Relaxed structures: Pd(111) on WO3(001) (monoclinic tungsten trioxide structure)

The metal film is strained to fit the substrate, and the learned potential PET-MAD placed it. DFT then relaxed the substrate's upper half and the film's two nearest planes, with the rest of the film rigid.

The substrate's slab alone (96 O and 32 W atoms), relaxed in r2SCAN+rVV10:
128
Lattice="7.2767 7.4324 0 -7.2767 7.4324 0 0 0 35.0771" pbc="T T F"
O 2.495 3.862 5.516
O -1.732 7.724 5.5
O 5.544 7.724 5.5
O 2.495 11.294 5.516
O 0.349 3.53 7.195
W 2.249 3.606 7.164
O -6.833 7.631 7.166
W -1.467 7.596 7.158
O 0.443 7.631 7.166
W 5.81 7.596 7.158
O 0.349 10.962 7.195
W 2.249 11.039 7.164
O -1.263 5.604 7.262
O -4.841 9.203 7.266
O 2.436 9.203 7.266
O -1.263 13.036 7.262
O -1.581 1.956 7.661
O -5.284 5.554 7.687
O 1.993 5.554 7.687
O -3.275 7.247 7.718
O 4.001 7.247 7.718
O -1.582 9.389 7.661
O -3.218 3.915 7.767
O -3.219 11.347 7.767
W -1.361 3.893 7.898
W -5.13 7.356 7.901
W 2.147 7.356 7.901
W -1.361 11.325 7.898
O 1.942 3.378 9.484
O -1.122 7.292 9.467
O 6.154 7.292 9.467
O 1.942 10.81 9.484
O -1.061 4.09 9.584
O -5.382 7.621 9.588
O 1.895 7.621 9.588
O -1.061 11.522 9.584
O -1.064 1.935 11.24
O -3.168 3.466 11.165
W 2.243 3.537 11.185
O -4.784 5.518 11.187
O 2.492 5.518 11.187
W -1.348 7.587 11.164
W 5.929 7.587 11.164
O -3.206 7.716 11.188
O 4.07 7.716 11.188
O -1.064 9.367 11.24
O -3.168 10.898 11.165
W 2.243 10.969 11.185
O -1.672 5.664 11.728
W -4.99 7.246 11.736
W 2.287 7.247 11.736
O -5.231 9.245 11.741
O 2.046 9.245 11.741
O -1.672 13.096 11.728
W -1.389 3.876 11.767
O 0.48 4.001 11.773
O -6.862 7.172 11.783
O 0.415 7.172 11.783
W -1.389 11.308 11.767
O 0.48 11.433 11.773
O -1.644 3.509 13.427
O -4.668 7.055 13.41
O 2.609 7.055 13.41
O -1.644 10.941 13.427
O 2.61 3.924 13.506
O -1.642 7.81 13.523
O 5.634 7.81 13.523
O 2.61 11.356 13.506
O 0.488 3.432 15.16
W 2.36 3.556 15.167
O -1.079 5.62 15.189
W -1.319 7.62 15.197
W 5.958 7.62 15.197
O -6.724 7.692 15.15
O 0.552 7.692 15.15
O -4.637 9.2 15.204
O 2.639 9.2 15.204
O 0.488 10.864 15.16
W 2.36 10.988 15.167
O -1.079 13.052 15.189
O -1.524 1.914 15.747
W -1.272 3.897 15.747
O -5.244 5.497 15.695
O 2.032 5.497 15.695
O -3.103 7.148 15.744
O 4.174 7.148 15.744
O -1.524 9.347 15.747
W -1.272 11.329 15.747
O -3.14 3.966 15.768
W -4.961 7.276 15.769
W 2.316 7.276 15.769
O -3.14 11.398 15.768
O 2.029 3.342 17.349
O -0.926 7.241 17.345
O 6.35 7.241 17.345
O 2.029 10.774 17.349
O -0.972 4.06 17.448
O -0.972 11.492 17.448
O -5.185 7.573 17.466
O 2.091 7.573 17.466
W 2.331 3.537 19.035
W -1.175 7.514 19.031
W 6.101 7.514 19.031
W 2.331 10.969 19.035
O -1.021 1.882 19.237
O -3.087 3.521 19.162
O -3.031 7.621 19.218
O 4.246 7.621 19.218
O -1.021 9.314 19.237
O -3.087 10.953 19.162
O -4.724 5.477 19.276
O 2.552 5.477 19.276
O 0.621 3.906 19.738
O -1.466 5.665 19.672
O -5.043 9.262 19.67
O 2.234 9.262 19.67
O 0.621 11.338 19.738
O -1.466 13.097 19.672
W -1.279 3.833 19.767
O -6.749 7.236 19.767
O 0.527 7.236 19.767
W -4.838 7.266 19.776
W 2.439 7.266 19.776
W -1.279 11.265 19.767
O -1.527 3.564 21.413
O -4.573 7.142 21.435
O 2.704 7.142 21.435
O -1.527 10.996 21.413

The strained film alone (60 Pd atoms), relaxed in r2SCAN+rVV10:
60
Lattice="7.2767 7.4324 0 -7.2767 7.4324 0 0 0 35.0771" pbc="T T F"
Pd 0.754 2.025 23.926
Pd -3.612 4.502 23.926
Pd -0.701 4.503 23.926
Pd 2.209 4.503 23.926
Pd -5.067 6.98 23.926
Pd -2.157 6.98 23.926
Pd 0.754 6.98 23.926
Pd 3.665 6.98 23.926
Pd 6.575 6.98 23.926
Pd -3.612 9.457 23.926
Pd -0.701 9.457 23.926
Pd 2.209 9.457 23.926
Pd 5.12 9.457 23.926
Pd -2.157 11.935 23.926
Pd 0.754 11.935 23.926
Pd -0.7 2.814 26.065
Pd 2.211 2.814 26.065
Pd -5.066 5.292 26.065
Pd -2.155 5.292 26.065
Pd 0.755 5.292 26.065
Pd 3.666 5.292 26.065
Pd -6.521 7.769 26.065
Pd -3.611 7.769 26.065
Pd -0.7 7.769 26.065
Pd 2.21 7.769 26.065
Pd 5.121 7.769 26.065
Pd -2.156 10.247 26.065
Pd 0.755 10.247 26.065
Pd 3.666 10.247 26.065
Pd -0.7 12.724 26.065
Pd -0.698 1.134 28.164
Pd -2.154 3.612 28.164
Pd 0.757 3.612 28.164
Pd -3.609 6.089 28.164
Pd -0.698 6.089 28.164
Pd 2.212 6.089 28.164
Pd 5.123 6.089 28.164
Pd -5.064 8.567 28.164
Pd -2.154 8.567 28.164
Pd 0.757 8.567 28.164
Pd 3.668 8.567 28.164
Pd -3.609 11.044 28.164
Pd -0.698 11.044 28.164
Pd 2.212 11.044 28.164
Pd 0.757 13.521 28.164
Pd 0.757 1.96 30.411
Pd -3.609 4.437 30.411
Pd -0.698 4.437 30.411
Pd 2.212 4.437 30.411
Pd -5.064 6.915 30.411
Pd -2.154 6.915 30.411
Pd 0.757 6.915 30.411
Pd 3.668 6.915 30.411
Pd 6.578 6.915 30.411
Pd -3.609 9.392 30.411
Pd -0.698 9.392 30.411
Pd 2.212 9.392 30.411
Pd 5.123 9.392 30.411
Pd -2.154 11.87 30.411
Pd 0.757 11.87 30.411
